Relaxed structures: Hg0.25Cd0.75Se/Hg0.5625Cd0.4375S on Hg0.5625Cd0.4375S(001)

Each layer is strained to the substrate's lattice, and an alloy is one quasirandom cell.

Bulk Hg0.25Cd0.75Se, strained in its (001) plane (12 Cd, 4 Hg and 16 Se atoms), relaxed in r2SCAN+rVV10:
32
Lattice="8.3283 0 0 0 8.3283 0 0 0 12.9491" pbc="T T T"
Cd 4.173 4.168 0.806
Cd 8.32 4.168 0.811
Cd 4.171 8.324 0.801
Hg 8.318 8.324 0.805
Se 2.093 -0.001 2.417
Se 2.083 4.164 2.404
Se 6.246 4.165 2.43
Se 6.229 8.327 2.444
Cd 6.247 2.086 4.045
Cd 6.247 6.241 4.045
Hg 2.083 2.085 4.055
Hg 2.084 6.243 4.054
Se 4.181 2.083 5.68
Se 8.313 2.083 5.678
Se 4.182 6.245 5.679
Se 8.313 6.246 5.677
Cd 4.17 0 7.288
Cd 8.324 0 7.288
Cd 4.17 4.164 7.287
Cd 8.324 4.165 7.288
Se 6.246 -0.001 8.906
Se 2.083 4.182 8.889
Se 6.246 4.164 8.905
Se 2.083 8.314 8.891
Hg 2.086 2.084 10.516
Cd 6.242 2.082 10.512
Cd 2.086 6.247 10.523
Cd 6.241 6.246 10.517
Se 4.18 2.082 12.149
Se 8.313 2.096 12.135
Se 4.165 6.246 12.136
Se 8.326 6.23 12.123

Bulk Hg0.5625Cd0.4375S, strained in its (001) plane (7 Cd, 9 Hg and 16 S atoms), relaxed in r2SCAN+rVV10:
32
Lattice="8.3283 0 0 0 8.3283 0 0 0 11.7737" pbc="T T T"
Cd 4.165 4.167 0.74
Hg 8.321 4.171 0.746
Hg 4.169 8.322 0.744
Hg 8.325 8.325 0.746
S 2.095 4.183 2.205
S 6.227 4.163 2.221
S 2.082 8.318 2.226
S 6.247 8.326 2.24
Hg 2.085 2.093 3.685
Cd 6.247 2.086 3.678
Cd 2.081 6.244 3.687
Cd 6.245 6.239 3.683
S 4.164 6.227 5.137
S 8.327 6.226 5.135
S 4.182 2.096 5.154
S 8.313 2.097 5.15
Cd 4.17 4.167 6.621
Cd 8.324 4.167 6.621
Hg 4.17 8.321 6.611
Hg 8.323 8.322 6.609
S 2.083 -0.001 8.087
S 2.083 4.162 8.063
S 6.247 4.184 8.079
S 6.247 8.317 8.105
Hg 2.085 2.088 9.562
Hg 6.243 2.093 9.561
Hg 2.087 6.238 9.562
Cd 6.243 6.242 9.564
S 0 2.083 11.042
S 4.179 6.231 11.038
S 8.316 6.248 11.026
S 4.163 2.092 11.053

A superlattice of the two layers (28 Cd, 20 Hg, 24 S and 24 Se atoms), relaxed in r2SCAN:
96
Lattice="8.3283 0 0 0 8.3283 0 0 0 37.0563" pbc="T T T"
Cd 4.173 4.169 0.818
Cd 8.32 4.167 0.822
Cd 4.168 8.325 0.809
Hg 8.316 8.325 0.814
Se 2.083 4.163 2.412
Se 6.247 4.164 2.437
Se 2.091 8.327 2.422
Se 6.226 8.327 2.448
Cd 6.248 2.086 4.043
Cd 6.248 6.241 4.044
Hg 2.083 2.085 4.058
Hg 2.083 6.242 4.058
Se 4.183 2.082 5.678
Se 8.312 2.082 5.678
Se 4.183 6.245 5.677
Se 8.312 6.246 5.677
Cd 4.169 0 7.282
Cd 8.326 0 7.283
Cd 4.169 4.164 7.282
Cd 8.325 4.164 7.283
Se 2.084 4.183 8.882
Se 6.246 4.164 8.897
Se 2.084 8.313 8.884
Se 6.247 8.326 8.897
Hg 2.085 2.085 10.506
Cd 6.241 2.08 10.497
Cd 2.085 6.248 10.515
Cd 6.241 6.246 10.505
Se 4.181 2.082 12.133
Se 8.311 2.096 12.121
Se 4.167 6.246 12.122
Se 8.324 6.23 12.11
Cd 4.174 4.168 13.735
Cd 8.32 4.168 13.744
Cd 4.169 8.324 13.73
Hg 8.317 8.325 13.738
Se 2.093 0 15.345
Se 2.085 4.162 15.33
Se 6.225 0 15.373
Se 6.245 4.163 15.359
Hg 2.088 2.085 16.983
Cd 6.242 2.085 16.971
Hg 2.089 6.241 16.978
Cd 6.242 6.242 16.969
Se 4.18 2.094 18.606
Se 8.316 2.081 18.591
Se 4.18 6.228 18.602
Se 8.316 6.25 18.586
Hg 8.327 0 20.23
Cd 4.163 4.162 20.229
Hg 8.32 4.168 20.226
Hg 4.169 8.323 20.224
S 2.091 4.184 21.692
S 6.228 4.163 21.708
S 2.084 8.322 21.713
S 6.248 8.326 21.728
Hg 2.085 2.095 23.174
Cd 6.25 2.085 23.165
Cd 2.081 6.248 23.175
Cd 6.247 6.24 23.17
S 4.184 2.097 24.641
S 8.315 2.098 24.638
S 4.165 6.226 24.623
S 8.327 6.225 24.622
Cd 4.17 4.166 26.109
Cd 8.325 4.166 26.11
Hg 4.171 8.321 26.093
Hg 8.324 8.321 26.092
S 2.083 4.162 27.55
S 6.247 4.185 27.566
S 2.083 8.327 27.571
S 6.247 8.318 27.59
Hg 2.085 2.086 29.046
Hg 6.243 2.094 29.044
Hg 2.087 6.238 29.048
Cd 6.244 6.244 29.05
S 0 2.085 30.528
S 4.163 2.091 30.537
S 4.179 6.23 30.522
S 8.318 6.247 30.512
Cd 4.163 4.165 31.997
Hg 8.322 4.171 32.009
Hg 4.167 8.32 31.998
Hg 8.326 8.325 32.003
S 2.096 4.185 33.469
S 6.224 4.165 33.479
S 2.083 8.319 33.485
S 6.246 8.325 33.495
Hg 2.089 2.093 34.944
Cd 6.244 2.085 34.929
Cd 6.24 6.24 34.939
Cd 2.083 6.247 34.951
S 4.186 2.084 36.421
S 8.311 2.098 36.403
S 4.165 6.246 36.409
S 8.322 6.228 36.392
